Relaxed structures from a DFT study of these cases:
- a Ga vacancy near the interface of amorphous SiO2 on amorphous InGaZnO4
- a Ga vacancy with added 2 H near the interface of amorphous SiO2 on amorphous InGaZnO4

They can include metastable forms and reference structures, such as a clean host or a free molecule. Learned potentials proposed many of the starting structures, and made any amorphous part.

A periodic cell (Ga19H2In20O150Si35Zn20, charge -1), relaxed in r2SCAN:
246
Lattice="11 0 0 0 11 0 0 0 26.3236" pbc="T T T"
O 6.887 4.556 0.003
Si 9.327 10.079 0.087
O 4.758 10.305 0.072
O 7.634 9.975 0.15
O 9.763 0.561 0.384
O 6.726 1.904 0.383
O 1.564 7.486 0.514
Zn 8.847 2.154 0.632
O 4.644 3.773 0.565
Zn 0.481 5.789 0.585
Ga 6.299 0.169 0.717
O 2.179 2.512 0.715
O 2.099 10.443 0.795
In 5.436 5.808 0.97
O 9.579 6.038 0.996
O 6.694 7.466 1.159
O 10.023 9.054 1.16
In 8.691 7.579 1.938
Ga 0.945 8.736 1.907
Zn 3.019 3.892 1.985
In 1.923 1.022 2.195
O 9.052 3.257 2.181
O 1.1 4.753 2.183
O 6.109 10.808 2.477
O 4.33 5.408 2.7
Zn 4.669 9.397 2.685
Ga 10.709 3.642 2.846
O 2.726 8.469 2.815
O 10.97 7.495 3.086
O 0.762 10.264 3.132
O 6.032 2.872 3.153
O 0.441 2.024 3.271
O 3.552 10.943 3.276
O 3.157 2.542 3.431
Zn 7.895 2.544 3.53
Zn 3.683 7.012 3.74
O 8.219 8.607 3.666
Ga 5.604 4.532 3.81
O 7.066 5.654 3.887
Zn 0.83 5.933 3.928
Zn 7.449 10.336 3.878
In 5.067 1.228 3.99
Ga 2.289 9.872 4.133
O 5.172 8.22 4.194
O 8.598 0.867 4.269
O 10.392 4.569 4.461
In 10.694 0.642 4.659
Zn 6.877 7.446 4.827
In 10.01 8.217 4.819
O 2.458 6.161 4.951
Ga 2.62 2.239 5.19
O 6.158 10.886 5.242
O 1.817 0.579 5.359
In 8.449 5 5.401
O 7.36 3.196 5.547
O 4.835 4.62 5.48
O 2.73 9.035 5.671
O 8.611 7.025 5.824
O 10.645 9.88 5.776
O 4.328 1.931 5.899
Zn 5.049 9.342 5.916
O 0.271 7.042 6.114
O 1.899 3.616 6.201
O 10.209 1.896 6.314
Zn 10.932 3.708 6.306
Ga 3.203 4.982 6.302
In 8.037 1.305 6.395
Ga 1.996 7.553 6.508
Ga 5.706 3.523 6.757
O 6.229 7.964 6.854
O 9.561 4.824 7.219
In 2.064 10.517 7.238
O 3.259 6.473 7.402
O 8.2 10.497 7.447
O 6.218 1.843 7.567
Ga 10.121 6.622 7.551
O 4.286 10.137 7.55
Ga 4.594 0.958 7.659
O 6.61 4.926 7.705
Zn 10.088 9.865 7.657
Ga 7.564 8.781 7.838
O 4.026 3.949 7.932
Zn 5.362 6.596 8.027
O 2.829 1.308 8.134
O 1.678 8.629 8.144
O 9.292 8.136 8.246
O 0.401 0.018 8.445
Zn 10.462 1.714 8.362
O 8.572 2.255 8.434
Ga 2.494 3.03 8.585
O 0.667 3.258 8.827
Ga 7.98 4.094 8.755
O 0.51 6.13 8.757
Ga 6.952 1.411 9.365
In 2.318 7.05 9.432
O 4.47 7.556 9.525
O 6.913 9.05 9.55
O 5.157 0.667 9.591
Ga 10.806 4.695 9.682
In 4.839 9.569 9.711
O 6.684 3.2 9.923
Zn 4.94 4.151 9.905
O 9.039 5.029 9.875
Zn 1.056 9.822 10.063
O 3.273 3.07 10.333
O 6.027 5.643 10.735
O 3.231 5.683 10.721
H 8.902 6.719 10.83
In 8.473 9.611 10.813
O 2.994 10.219 10.77
O 10.38 10.452 10.811
O 7.726 0.647 10.859
O 1.442 8.135 11.123
In 3.504 1.191 11.161
O 9.68 2.55 11.436
O 0.474 4.987 11.4
Ga 4.67 6.66 11.423
O 9.211 7.449 11.408
H 6.626 5.215 11.455
Zn 2.273 4.218 11.572
Ga 10.613 1.003 11.822
In 7.591 2.626 11.846
O 1.359 1.645 11.946
O 4.745 8.437 12.089
O 5.462 2.051 12.153
In 0.223 6.928 12.356
Zn 10.256 3.979 12.594
O 7.339 4.513 12.629
O 7.558 9.364 12.691
In 2.728 8.99 12.763
O 4.501 5.715 13.204
O 3.528 0.901 13.331
Zn 8.472 7.705 13.306
O 9.931 0.055 13.358
Zn 7.924 0.117 13.524
O 2.399 4.165 13.52
O 2.127 6.88 13.461
Ga 5.794 9.091 13.542
Si 5.08 1.368 13.594
O 10.302 8.366 13.635
O 9.999 5.629 13.658
O 1.317 10.085 13.792
O 5.961 10.996 13.775
O 8.149 1.998 13.988
In 1.816 2.068 13.987
Si 3.038 5.621 13.96
O 10.761 2.731 14.074
In 5.938 4.276 14.075
Si 10.765 9.843 14.105
O 6.773 7.664 14.371
O 4.104 9.116 14.569
O 5.205 2.488 14.725
Si 9.39 2.503 14.922
Si 9.68 5.424 15.243
O 8.985 3.979 15.493
O 3.323 5.663 15.556
O 6.283 5.367 15.717
O 8.656 6.592 15.722
Si 7.023 6.76 15.723
O 10.267 9.977 15.662
O 2.061 2.083 15.971
O 0.051 5.524 16.098
Si 4.003 9.68 16.101
O 9.69 1.511 16.168
O 5.322 10.575 16.35
O 2.696 10.559 16.445
O 7.851 10.733 16.553
Si 9.454 10.977 16.628
O 4.392 3.743 17.047
O 6.546 7.577 17.034
Si 2.434 1.035 17.102
Si 3.567 5.114 17.054
O 4.077 8.489 17.188
Si 6.469 0.173 17.285
O 6.288 1.78 17.404
Si 0.561 5.44 17.618
O 2.085 4.905 17.707
Si 4.937 2.524 17.93
Si 5.175 7.542 17.898
O 3.752 1.428 17.986
O 4.434 6.115 17.998
O 9.937 10.733 18.147
O 1.248 0.96 18.201
O 0.52 6.945 18.244
O 10.564 4.499 18.491
O 6.393 10.565 18.791
Si 10.907 0.69 19.017
O 10.042 2.031 19.3
O 5.316 3.083 19.412
O 5.667 8.084 19.359
O 2.543 8.06 19.604
Si 1.087 7.347 19.69
Si 10.326 3.539 19.766
Si 5.793 9.61 19.935
O 0.286 0.007 20.424
O 0.095 8.378 20.449
O 4.259 9.948 20.364
O 3.108 4.044 20.454
O 1.252 6.008 20.572
O 0.647 3.48 20.69
Si 4.688 3.845 20.668
O 9.102 4.087 20.702
O 5.286 5.342 20.867
Si 3.271 8.777 20.869
Si 1.74 4.571 21.1
Si 0.555 9.691 21.298
O 6.651 9.765 21.289
O 4.009 7.616 21.743
O 2.108 9.501 21.727
O 4.944 2.99 22.017
Si 5.003 6.385 22.07
Si 8.806 3.94 22.284
O 6.455 6.96 22.44
O 7.526 2.997 22.531
O 1.894 4.727 22.696
O 10.757 9.823 22.672
O 8.873 8.02 22.839
Si 6.693 10.348 22.815
O 6.026 0.821 22.917
Si 6.084 2.422 23.005
O 10.143 3.406 23.016
O 8.512 5.387 23.013
O 8.275 10.581 23.129
Si 7.834 6.859 23.229
O 4.368 5.531 23.32
Si 9.394 9.459 23.407
Si 2.916 5.048 23.893
O 6.029 9.345 23.869
O 5.764 2.917 24.515
Si 10.568 3.428 24.586
O 2.384 6.337 24.734
O 0.74 2.34 24.819
O 2.971 3.678 24.768
O 7.579 6.906 24.838
O 9.702 9.401 24.982
O 2.999 0.914 25.112
O 2.858 9.075 25.078
O 10.914 4.922 25.168
O 9.139 3.167 25.346
Si 2.252 2.357 25.425
In 8.717 5.264 25.66
Si 2.775 7.568 25.719
In 6.199 8.442 25.667
Si 3.162 10.471 25.896
Si 5.947 3.227 26.093
O 4.325 7.273 26.21

A periodic cell (Ga19H2In20O150Si35Zn20, net moment 1 μB), relaxed in r2SCAN:
246
Lattice="11 0 0 0 11 0 0 0 26.3236" pbc="T T T"
O 6.874 4.568 0.015
Si 9.31 10.11 0.096
O 4.736 10.325 0.109
O 7.617 9.995 0.176
O 9.748 0.587 0.413
O 6.714 1.923 0.426
O 1.562 7.511 0.531
Zn 8.845 2.186 0.636
O 4.632 3.792 0.583
Zn 0.471 5.819 0.565
Ga 6.281 0.186 0.746
O 2.168 2.539 0.738
O 2.08 10.451 0.842
In 5.415 5.828 0.954
O 9.572 6.078 0.989
O 6.665 7.491 1.16
O 10.009 9.086 1.174
In 8.657 7.605 1.923
Ga 0.94 8.783 1.901
Zn 3.029 3.917 1.996
In 1.936 1.055 2.219
O 9.073 3.33 2.162
O 1.109 4.798 2.18
O 6.089 10.826 2.517
O 4.348 5.45 2.721
Zn 4.658 9.423 2.719
O 2.738 8.505 2.84
Ga 10.721 3.693 2.851
O 10.973 7.554 3.1
O 6.008 2.908 3.18
O 0.742 10.278 3.197
O 0.457 2.074 3.285
O 3.547 10.979 3.349
O 3.154 2.57 3.452
Zn 7.884 2.635 3.479
O 8.164 8.586 3.676
Ga 5.616 4.578 3.834
Zn 3.7 7.045 3.762
Zn 0.855 5.994 3.874
Zn 7.493 10.363 3.852
In 5.095 1.246 4.046
O 7.07 5.705 3.967
O 8.574 0.955 4.183
Ga 2.289 9.882 4.161
O 5.16 8.277 4.28
O 10.416 4.639 4.472
In 10.657 0.693 4.634
In 9.974 8.289 4.796
Zn 6.869 7.472 4.927
O 2.45 6.195 4.951
Ga 2.583 2.224 5.183
O 6.281 10.932 5.31
O 1.724 0.589 5.427
O 7.371 3.251 5.543
O 4.831 4.618 5.501
In 8.473 5.032 5.455
O 2.667 9.079 5.731
O 10.079 10.053 5.79
O 4.24 1.818 5.925
O 8.65 7.053 5.917
Zn 5.099 9.368 5.976
O 0.217 7.216 6.133
O 10.178 1.999 6.249
In 8.014 1.316 6.309
O 1.942 3.6 6.264
Zn 10.969 3.793 6.277
Ga 3.204 5.025 6.299
Ga 1.944 7.59 6.534
Ga 5.774 3.641 6.805
O 6.272 8.007 6.953
O 9.616 4.884 7.287
In 2.134 10.589 7.301
O 6.232 1.942 7.536
O 2.934 6.383 7.481
Ga 10.022 6.773 7.521
O 4.312 10.196 7.562
Ga 4.653 1.01 7.681
O 6.777 4.976 7.709
Zn 10.013 10.041 7.727
O 4.13 3.981 7.94
Ga 7.501 8.949 7.917
O 7.978 10.781 7.862
O 1.639 8.736 8.208
Zn 10.546 1.843 8.259
O 9.235 8.322 8.313
O 0.41 0.134 8.409
O 2.919 1.331 8.367
O 8.66 2.284 8.407
Ga 2.563 3.131 8.529
Zn 5.805 6.576 8.553
O 0.74 3.372 8.784
Ga 8.064 4.067 8.755
O 0.317 6.354 8.855
Ga 7.142 1.288 9.212
In 2.266 7.072 9.422
O 4.381 7.609 9.463
O 5.334 0.618 9.631
Ga 10.806 4.778 9.614
O 6.87 8.888 9.662
In 4.824 9.57 9.749
O 6.786 3.096 9.893
Zn 5.061 4.033 9.947
O 9.041 4.902 10.021
Zn 1.012 9.707 9.965
O 3.328 3.122 10.337
O 5.967 5.691 10.467
O 2.935 10.161 10.687
O 10.32 10.326 10.707
O 3.112 5.792 10.79
In 8.551 9.258 10.812
O 7.826 0.604 10.906
In 3.223 1.157 10.922
H 8.897 6.493 10.954
O 1.382 8.127 11.171
O 0.509 4.913 11.342
Ga 4.66 6.641 11.333
O 9.675 2.394 11.383
O 9.178 7.263 11.505
Zn 2.338 4.245 11.572
Ga 10.591 0.832 11.766
In 7.665 2.763 11.795
O 1.28 1.575 11.867
H 6.97 5.165 11.891
O 4.722 8.413 12.045
O 5.658 2.391 12.307
In 0.247 6.833 12.37
Zn 10.476 3.805 12.522
O 7.358 4.68 12.662
In 2.7 8.934 12.747
O 7.582 9.297 12.681
O 3.575 1.001 13.039
O 4.487 5.638 13.142
O 9.904 10.972 13.308
Zn 7.909 0.13 13.386
Si 5.096 1.41 13.496
O 2.377 4.12 13.515
O 2.131 6.851 13.491
Zn 8.486 7.694 13.463
Ga 5.77 9.082 13.481
O 5.945 0.012 13.552
O 10.154 5.456 13.61
O 10.347 8.319 13.631
O 1.316 10.126 13.757
In 1.855 1.964 13.931
O 8.164 2.028 13.896
Si 3.039 5.578 13.947
O 10.79 2.613 14.023
In 5.791 4.144 14.022
Si 10.775 9.809 14.098
O 6.661 7.661 14.374
O 4.086 9.164 14.502
O 5.084 2.368 14.78
Si 9.404 2.46 14.875
Si 9.722 5.363 15.168
O 8.636 6.561 15.441
O 9.031 3.933 15.457
O 3.367 5.611 15.532
O 6.318 5.247 15.607
Si 6.987 6.671 15.64
O 10.271 9.946 15.645
O 2.077 1.988 15.909
O 9.677 1.468 16.115
O 0.015 5.552 16.109
Si 4.038 9.665 16.062
O 5.345 10.593 16.253
O 2.713 10.488 16.463
O 7.849 10.707 16.527
Si 9.45 10.944 16.611
O 6.623 7.394 17.037
Si 2.442 0.98 17.085
O 4.377 3.717 17.059
Si 3.557 5.089 17.052
O 4.198 8.447 17.102
Si 6.465 0.164 17.249
O 6.289 1.768 17.401
Si 0.537 5.442 17.625
O 2.063 4.904 17.675
Si 4.931 2.495 17.936
Si 5.235 7.482 17.877
O 3.755 1.388 17.966
O 4.426 6.093 17.989
O 9.934 10.722 18.128
O 1.242 0.942 18.165
O 0.494 6.942 18.25
O 10.552 4.487 18.49
O 6.37 10.53 18.739
Si 10.908 0.677 19.003
O 10.047 2.02 19.284
O 5.705 8.057 19.329
O 5.294 3.048 19.424
O 2.526 8.051 19.581
Si 1.07 7.341 19.694
Si 10.317 3.526 19.769
Si 5.793 9.588 19.905
O 4.255 9.918 20.315
O 0.29 10.994 20.407
O 3.097 4.039 20.455
O 0.084 8.37 20.461
O 1.242 5.998 20.568
O 0.637 3.473 20.694
Si 4.675 3.83 20.676
O 9.089 4.067 20.702
Si 3.262 8.764 20.845
O 5.284 5.325 20.868
Si 1.729 4.565 21.105
Si 0.553 9.687 21.298
O 6.636 9.774 21.265
O 4.006 7.605 21.714
O 2.111 9.494 21.712
O 4.925 2.992 22.037
Si 4.999 6.378 22.062
Si 8.794 3.944 22.288
O 6.447 6.963 22.432
O 7.51 3.011 22.55
O 1.883 4.729 22.701
O 10.759 9.829 22.675
Si 6.686 10.355 22.794
O 6.018 0.825 22.911
O 8.867 8.03 22.852
Si 6.071 2.425 23.018
O 10.134 3.413 23.02
O 8.508 5.397 23.01
O 8.269 10.591 23.102
Si 7.825 6.867 23.227
O 4.355 5.544 23.323
Si 9.388 9.475 23.404
Si 2.902 5.063 23.897
O 6.026 9.355 23.858
O 5.751 2.903 24.538
Si 10.554 3.445 24.589
O 2.366 6.357 24.737
O 0.724 2.36 24.842
O 2.956 3.701 24.788
O 7.56 6.914 24.837
O 9.679 9.44 24.987
O 2.835 9.103 25.1
O 2.975 0.93 25.152
O 10.898 4.941 25.171
O 9.121 3.188 25.346
Si 2.235 2.382 25.446
In 8.703 5.281 25.661
Si 2.76 7.587 25.721
In 6.19 8.462 25.657
Si 3.142 10.489 25.929
Si 5.935 3.237 26.11
O 4.313 7.293 26.201

A periodic cell (Ga19H2In20O150Si35Zn20, net moment 1 μB), relaxed in r2SCAN:
246
Lattice="11 0 0 0 11 0 0 0 26.3236" pbc="T T T"
O 6.882 4.576 0.028
Si 9.319 10.112 0.086
O 4.737 10.327 0.103
O 7.625 10 0.167
O 9.756 0.592 0.391
O 6.714 1.932 0.413
Zn 0.484 5.825 0.547
O 1.57 7.516 0.52
Zn 8.851 2.188 0.619
O 4.631 3.807 0.576
Ga 6.287 0.192 0.723
O 2.171 2.536 0.716
O 2.081 10.447 0.822
In 5.423 5.838 0.964
O 9.586 6.085 0.976
O 6.672 7.503 1.165
O 10.022 9.095 1.166
In 8.674 7.612 1.908
Ga 0.953 8.789 1.885
Zn 3.035 3.918 1.975
O 9.082 3.347 2.134
In 1.94 1.056 2.197
O 1.128 4.805 2.161
O 6.099 10.838 2.493
O 4.346 5.461 2.724
Zn 4.666 9.427 2.685
Ga 10.734 3.699 2.821
O 2.752 8.507 2.827
O 10.998 7.55 3.086
O 0.455 2.076 3.248
O 6.021 2.929 3.163
O 0.752 10.284 3.173
O 3.559 10.982 3.316
O 3.16 2.572 3.429
Zn 7.894 2.65 3.451
O 8.2 8.617 3.649
Ga 5.621 4.591 3.829
Zn 3.703 7.054 3.768
Zn 7.517 10.388 3.816
O 7.08 5.716 3.926
Zn 0.881 5.99 3.865
In 5.099 1.26 4.005
Ga 2.298 9.896 4.138
O 8.591 0.979 4.162
O 5.177 8.286 4.25
O 10.435 4.641 4.443
In 10.674 0.707 4.617
In 10.017 8.292 4.782
Zn 6.907 7.5 4.851
O 2.455 6.207 4.977
Ga 2.604 2.238 5.172
O 6.296 10.957 5.268
O 1.745 0.603 5.393
In 8.504 5.05 5.399
O 7.38 3.284 5.536
O 4.842 4.641 5.502
O 2.667 9.096 5.707
O 10.133 10.056 5.762
O 4.279 1.859 5.891
O 8.667 7.069 5.861
Zn 5.13 9.413 5.918
O 10.182 1.99 6.248
O 1.926 3.626 6.211
O 0.273 7.242 6.152
In 8.024 1.33 6.285
Zn 10.962 3.785 6.274
Ga 3.206 5.008 6.307
Ga 2.017 7.596 6.543
Ga 5.771 3.612 6.771
O 6.283 8.038 6.902
O 9.619 4.908 7.241
In 2.128 10.579 7.274
O 3.231 6.484 7.432
O 6.241 1.932 7.498
Ga 10.073 6.755 7.511
O 4.329 10.161 7.528
Ga 4.664 0.982 7.658
Zn 10.011 10.027 7.695
O 6.645 4.981 7.767
O 8.011 10.761 7.806
O 4.068 3.969 7.948
Ga 7.527 8.914 7.938
Zn 5.439 6.623 8.074
O 1.744 8.711 8.232
O 2.919 1.308 8.255
Zn 10.518 1.81 8.267
O 9.269 8.288 8.281
O 0.41 0.1 8.398
O 8.64 2.323 8.394
Ga 2.543 3.054 8.589
O 0.721 3.331 8.792
Ga 7.989 4.089 8.803
O 0.45 6.274 8.778
Ga 7.147 1.287 9.172
In 2.334 7.055 9.447
O 5.348 0.598 9.541
O 4.497 7.529 9.538
Ga 10.82 4.766 9.603
O 6.922 8.973 9.678
In 4.855 9.548 9.724
O 6.733 3.083 9.897
Zn 5.007 4.051 9.885
O 9.053 4.978 9.952
Zn 1.092 9.752 10.005
O 3.31 3.066 10.356
O 3.03 10.197 10.741
O 7.848 0.597 10.838
O 6.006 5.558 10.751
O 3.176 5.697 10.761
O 10.404 10.352 10.763
H 8.924 6.567 10.881
In 8.583 9.367 10.857
In 3.483 1.164 11.133
O 1.452 8.112 11.168
O 9.591 2.357 11.399
O 0.446 4.9 11.372
Ga 4.66 6.603 11.436
H 6.611 5.155 11.476
O 9.22 7.316 11.453
Zn 2.267 4.194 11.575
Ga 10.633 0.874 11.822
In 7.492 2.569 11.847
O 1.341 1.589 11.917
O 5.45 1.925 12.117
O 4.737 8.376 12.105
In 0.261 6.843 12.376
Zn 10.176 3.901 12.492
O 7.34 4.447 12.649
O 7.589 9.293 12.71
In 2.731 8.94 12.793
O 4.505 5.645 13.212
O 3.504 0.845 13.312
O 9.926 10.957 13.341
Zn 8.492 7.623 13.388
O 2.39 4.113 13.523
O 2.134 6.823 13.483
Zn 7.928 0.025 13.6
Si 5.061 1.284 13.581
O 10.017 5.535 13.629
O 10.325 8.289 13.643
Ga 5.786 9.018 13.551
O 1.314 10.045 13.805
O 5.952 10.918 13.754
O 8.124 1.926 13.964
In 1.798 2.023 13.971
O 10.715 2.672 13.967
Si 3.042 5.561 13.975
In 5.934 4.231 14.113
Si 10.77 9.77 14.122
O 6.751 7.6 14.383
O 4.096 9.067 14.58
O 5.204 2.421 14.688
Si 9.377 2.446 14.877
Si 9.694 5.354 15.217
O 8.986 3.916 15.464
O 3.339 5.617 15.563
O 8.665 6.54 15.654
Si 7.028 6.704 15.739
O 10.242 9.909 15.665
O 6.302 5.304 15.752
O 2.033 2.023 15.951
O 9.723 1.456 16.107
O 0.053 5.473 16.084
Si 4.003 9.642 16.113
O 5.311 10.563 16.33
O 2.687 10.507 16.454
O 7.837 10.733 16.506
Si 9.446 10.942 16.614
O 4.379 3.703 17.045
Si 2.413 0.988 17.099
Si 3.566 5.082 17.07
O 6.579 7.52 17.054
O 4.116 8.455 17.196
Si 6.459 0.151 17.272
O 6.269 1.755 17.413
Si 0.553 5.419 17.614
O 2.079 4.888 17.711
Si 4.914 2.49 17.945
Si 5.201 7.502 17.917
O 3.728 1.394 17.98
O 4.447 6.079 18.006
O 9.901 10.724 18.14
O 1.222 0.919 18.188
O 0.505 6.93 18.22
O 10.549 4.487 18.482
O 6.406 10.518 18.765
Si 10.879 0.677 19.014
O 10.026 2.027 19.282
O 5.281 3.054 19.426
O 5.689 8.051 19.374
O 2.527 8.042 19.579
Si 1.067 7.338 19.671
Si 10.31 3.532 19.763
Si 5.794 9.589 19.927
O 4.253 9.926 20.32
O 0.245 0.002 20.425
O 0.079 8.374 20.427
O 3.091 4.049 20.464
O 1.223 6 20.556
O 0.631 3.472 20.687
Si 4.668 3.837 20.68
O 9.085 4.083 20.694
Si 3.256 8.767 20.839
O 5.282 5.33 20.868
Si 1.716 4.571 21.1
Si 0.539 9.681 21.286
O 6.633 9.78 21.287
O 3.993 7.611 21.72
O 2.099 9.502 21.692
O 4.922 2.993 22.036
Si 4.989 6.385 22.059
Si 8.79 3.951 22.279
O 6.435 6.969 22.439
O 7.509 3.013 22.536
O 1.866 4.742 22.698
O 10.759 9.801 22.673
O 8.853 8.03 22.847
Si 6.689 10.365 22.811
O 6.021 0.835 22.933
Si 6.072 2.436 23.018
O 10.133 3.419 23.006
O 8.499 5.399 23.008
O 8.274 10.595 23.113
Si 7.815 6.867 23.227
O 4.346 5.542 23.314
Si 9.386 9.468 23.403
Si 2.896 5.061 23.889
O 6.026 9.365 23.871
O 5.758 2.932 24.533
Si 10.554 3.445 24.574
O 2.369 6.349 24.741
O 0.721 2.355 24.823
O 2.956 3.692 24.768
O 7.558 6.912 24.839
O 9.684 9.427 24.984
O 2.975 0.924 25.132
O 2.846 9.098 25.084
O 10.901 4.937 25.162
O 9.118 3.189 25.328
Si 2.233 2.376 25.425
In 8.708 5.28 25.657
Si 2.77 7.586 25.713
In 6.196 8.46 25.659
Si 3.146 10.485 25.911
Si 5.938 3.251 26.107
O 4.321 7.294 26.198

A periodic cell (Ga19H2In20O150Si35Zn20, net moment 1 μB), relaxed in r2SCAN:
246
Lattice="11 0 0 0 11 0 0 0 26.3236" pbc="T T T"
O 6.875 4.563 0.013
Si 9.311 10.106 0.092
O 4.736 10.32 0.107
O 7.617 9.991 0.172
O 9.748 0.583 0.409
O 6.713 1.919 0.421
O 1.562 7.506 0.527
Zn 8.845 2.182 0.632
O 4.632 3.788 0.579
Zn 0.472 5.814 0.561
Ga 6.282 0.181 0.743
O 2.169 2.534 0.735
O 2.079 10.446 0.839
In 5.415 5.823 0.951
O 9.573 6.073 0.986
O 6.667 7.486 1.157
O 10.009 9.082 1.17
In 8.659 7.601 1.92
Ga 0.94 8.779 1.897
Zn 3.03 3.913 1.992
In 1.936 1.05 2.215
O 9.073 3.326 2.158
O 1.11 4.794 2.176
O 6.09 10.822 2.513
O 4.349 5.446 2.717
Zn 4.659 9.419 2.715
Ga 10.721 3.688 2.847
O 2.738 8.501 2.836
O 10.973 7.55 3.096
O 6.009 2.904 3.177
O 0.742 10.274 3.194
O 0.457 2.07 3.281
O 3.548 10.975 3.345
O 3.154 2.565 3.449
Zn 7.885 2.63 3.476
O 8.165 8.582 3.673
Ga 5.617 4.574 3.83
Zn 3.701 7.041 3.758
Zn 7.494 10.359 3.849
Zn 0.855 5.99 3.87
In 5.096 1.241 4.043
O 7.071 5.701 3.964
O 8.574 0.95 4.18
Ga 2.29 9.878 4.157
O 5.16 8.273 4.275
O 10.417 4.635 4.468
In 10.658 0.689 4.631
In 9.974 8.285 4.793
O 2.45 6.191 4.947
Zn 6.869 7.468 4.923
Ga 2.585 2.22 5.18
O 6.282 10.928 5.307
O 1.725 0.585 5.423
O 7.371 3.247 5.54
O 4.832 4.614 5.497
In 8.473 5.028 5.452
O 2.669 9.075 5.727
O 10.078 10.049 5.787
O 4.241 1.814 5.922
O 8.651 7.049 5.915
Zn 5.099 9.364 5.971
O 0.218 7.213 6.13
O 10.178 1.995 6.245
In 8.015 1.312 6.307
O 1.943 3.595 6.261
Zn 10.97 3.789 6.273
Ga 3.205 5.021 6.295
Ga 1.945 7.586 6.529
Ga 5.774 3.637 6.802
O 6.273 8.003 6.947
O 9.618 4.88 7.283
In 2.135 10.585 7.297
O 6.233 1.938 7.534
O 2.935 6.378 7.477
Ga 10.023 6.769 7.518
O 4.313 10.191 7.559
Ga 4.655 1.005 7.678
O 6.778 4.971 7.705
Zn 10.015 10.037 7.724
O 4.131 3.977 7.936
Ga 7.502 8.944 7.912
O 7.98 10.777 7.86
O 1.641 8.732 8.204
Zn 10.547 1.839 8.255
O 9.236 8.319 8.311
O 0.412 0.131 8.405
O 2.92 1.326 8.363
O 8.661 2.28 8.404
Ga 2.565 3.126 8.525
Zn 5.806 6.571 8.549
O 0.741 3.368 8.781
Ga 8.065 4.062 8.751
O 0.318 6.351 8.852
Ga 7.144 1.283 9.211
In 2.267 7.067 9.418
O 4.383 7.604 9.459
O 5.335 0.614 9.627
Ga 10.807 4.774 9.61
O 6.871 8.883 9.656
In 4.826 9.566 9.745
O 6.787 3.093 9.889
Zn 5.061 4.029 9.944
O 9.041 4.898 10.017
Zn 1.015 9.702 9.96
O 3.329 3.118 10.333
O 5.968 5.687 10.463
O 2.937 10.156 10.684
O 10.324 10.32 10.701
O 3.114 5.786 10.784
In 8.554 9.254 10.804
O 7.831 0.604 10.907
In 3.226 1.153 10.917
H 8.899 6.488 10.948
O 1.385 8.121 11.167
O 0.51 4.909 11.338
Ga 4.661 6.636 11.329
O 9.679 2.392 11.377
O 9.18 7.259 11.499
Zn 2.339 4.24 11.567
Ga 10.593 0.827 11.759
In 7.667 2.761 11.79
O 1.282 1.572 11.862
H 6.971 5.163 11.886
O 4.723 8.408 12.041
O 5.659 2.389 12.302
In 0.248 6.829 12.366
Zn 10.478 3.801 12.519
O 7.359 4.678 12.657
In 2.701 8.93 12.743
O 7.582 9.293 12.671
O 3.577 0.997 13.034
O 4.488 5.633 13.137
O 9.905 10.969 13.301
Zn 7.91 0.128 13.367
O 5.947 0.008 13.547
Si 5.097 1.407 13.491
O 2.378 4.116 13.51
O 2.132 6.846 13.486
Zn 8.486 7.691 13.456
Ga 5.772 9.079 13.476
O 10.154 5.452 13.605
O 10.347 8.316 13.625
O 1.316 10.122 13.752
In 1.856 1.96 13.926
O 8.164 2.025 13.888
Si 3.039 5.573 13.943
O 10.79 2.609 14.018
In 5.793 4.141 14.018
Si 10.775 9.805 14.092
O 6.665 7.659 14.368
O 4.088 9.16 14.497
O 5.086 2.365 14.775
Si 9.404 2.455 14.87
Si 9.723 5.359 15.164
O 8.638 6.557 15.44
O 9.031 3.928 15.451
O 3.368 5.607 15.527
O 6.318 5.246 15.602
Si 6.989 6.669 15.636
O 10.27 9.942 15.638
O 2.079 1.986 15.904
O 9.675 1.463 16.109
O 0.016 5.546 16.104
Si 4.04 9.662 16.057
O 5.347 10.588 16.25
O 2.714 10.486 16.456
O 7.85 10.7 16.529
Si 9.45 10.94 16.606
Si 3.559 5.086 17.048
O 6.622 7.393 17.032
Si 2.444 0.978 17.079
O 4.379 3.714 17.056
O 4.196 8.444 17.097
Si 6.466 0.16 17.247
O 6.291 1.765 17.396
Si 0.538 5.436 17.621
O 2.065 4.9 17.671
Si 4.933 2.492 17.931
Si 5.235 7.48 17.872
O 3.757 1.384 17.961
O 4.427 6.09 17.985
O 9.939 10.716 18.122
O 1.244 0.94 18.16
O 0.493 6.936 18.245
O 10.554 4.48 18.486
O 6.366 10.53 18.738
Si 10.911 0.672 18.997
O 10.048 2.014 19.28
O 5.705 8.055 19.324
O 5.295 3.044 19.42
O 2.524 8.045 19.578
Si 1.069 7.336 19.69
Si 10.319 3.52 19.765
Si 5.79 9.584 19.902
O 4.252 9.912 20.314
O 0.295 10.988 20.401
O 3.098 4.037 20.451
O 0.082 8.364 20.457
O 1.24 5.993 20.564
O 0.639 3.467 20.69
Si 4.676 3.826 20.672
O 9.091 4.061 20.697
Si 3.261 8.757 20.841
O 5.287 5.319 20.866
Si 1.73 4.561 21.1
Si 0.553 9.681 21.293
O 6.634 9.769 21.263
O 4.006 7.597 21.709
O 2.109 9.485 21.71
O 4.924 2.987 22.032
Si 5 6.373 22.059
Si 8.795 3.939 22.283
O 6.447 6.96 22.43
O 7.51 3.006 22.545
O 1.885 4.724 22.697
O 10.756 9.827 22.669
O 8.867 8.025 22.849
Si 6.684 10.35 22.792
O 6.017 0.821 22.909
Si 6.071 2.421 23.014
O 10.134 3.408 23.016
O 8.508 5.393 23.004
O 8.267 10.585 23.1
Si 7.826 6.862 23.223
O 4.356 5.538 23.32
Si 9.387 9.471 23.4
Si 2.903 5.058 23.894
O 6.024 9.351 23.855
O 5.752 2.901 24.534
Si 10.554 3.44 24.586
O 2.367 6.352 24.733
O 0.724 2.355 24.838
O 2.956 3.696 24.784
O 7.561 6.908 24.834
O 9.681 9.436 24.983
O 2.975 0.925 25.149
O 2.835 9.098 25.097
O 10.898 4.936 25.167
O 9.121 3.183 25.342
Si 2.235 2.377 25.442
In 8.704 5.276 25.659
Si 2.761 7.582 25.718
In 6.191 8.456 25.653
Si 3.142 10.484 25.926
Si 5.935 3.233 26.106
O 4.314 7.288 26.198
